Relaxed surfaces of PbZrO3 (Amm2)

Miller indices refer to the conventional cell with roughly a = 4.2 Å, b = 6.0 Å, c = 6.1 Å. A slab's termination, or an adsorbate's site, needn't be the most stable one. Unless it was free, the lattice is the bulk crystal's, which may come from another functional.

A (100) slab with F added as an adsorbate (FO24Pb8Zr8, net moment 1 μB), relaxed in r2SCAN with the first 24 atoms held:
41
Lattice="8.4278 0 0 0.1842 8.4258 0 0 0 23.2682" pbc="T T F"
O 1.722 1.425 6.311
O 5.936 1.425 6.311
Pb 4.105 0.119 6.525
Pb 8.319 0.119 6.525
Zr 1.831 1.947 8.193
Zr 6.045 1.947 8.193
O 3.944 6.015 8.185
O 8.158 6.015 8.185
O 3.861 1.575 8.334
O 8.075 1.575 8.334
O 1.699 3.924 8.389
O 5.912 3.924 8.389
Zr 1.952 6.004 8.438
Zr 6.166 6.004 8.438
O 1.701 8.034 8.353
O 5.915 8.034 8.353
O 1.662 1.626 10.384
O 5.876 1.626 10.384
Pb 4.293 4.2 10.384
Pb 8.507 4.2 10.384
O 1.754 5.839 10.384
O 5.968 5.839 10.384
Pb 4.385 8.413 10.384
Pb 8.599 8.413 10.384
Zr 6.106 1.812 12.318
O 1.454 3.847 12.281
O 6.073 3.849 12.332
O 3.932 5.667 12.291
O 1.997 8.126 12.385
O 5.894 8.132 12.392
O 8.082 1.679 12.497
Zr 1.835 1.775 12.457
Zr 1.917 6.152 12.505
O 8.199 5.974 12.603
Zr 6.152 6.129 12.564
O 3.901 2.142 12.707
Pb 4.036 4.22 14.093
Pb 0.143 4.109 14.227
O 2.082 5.377 14.4
O 5.71 5.596 14.447
F 1.661 2.205 14.488

A (100) slab with F added as an adsorbate (FO24Pb8Zr8, net moment 1 μB), relaxed in HSE06+D4 with the first 24 atoms held:
41
Lattice="8.4278 0 0 0.1842 8.4258 0 0 0 23.2682" pbc="T T F"
O 1.722 1.425 6.311
O 5.936 1.425 6.311
Pb 4.105 0.119 6.525
Pb 8.319 0.119 6.525
Zr 1.831 1.947 8.193
Zr 6.045 1.947 8.193
O 3.944 6.015 8.185
O 8.158 6.015 8.185
O 3.861 1.575 8.334
O 8.075 1.575 8.334
O 1.699 3.924 8.389
O 5.912 3.924 8.389
Zr 1.952 6.004 8.438
Zr 6.166 6.004 8.438
O 1.701 8.034 8.353
O 5.915 8.034 8.353
O 1.662 1.626 10.384
O 5.876 1.626 10.384
Pb 4.293 4.2 10.384
Pb 8.507 4.2 10.384
O 1.754 5.839 10.384
O 5.968 5.839 10.384
Pb 4.385 8.413 10.384
Pb 8.599 8.413 10.384
Zr 6.108 1.818 12.297
O 1.449 3.839 12.264
O 6.072 3.842 12.31
O 3.931 5.679 12.26
Zr 1.828 1.774 12.436
O 1.997 8.125 12.369
O 5.909 8.128 12.37
O 8.074 1.674 12.453
Zr 6.158 6.136 12.528
Zr 1.917 6.164 12.476
O 8.2 5.975 12.574
O 3.892 2.155 12.672
Pb 4.039 4.233 14.033
Pb 0.155 4.129 14.19
O 2.095 5.374 14.349
O 5.704 5.589 14.403
F 1.635 2.174 14.458
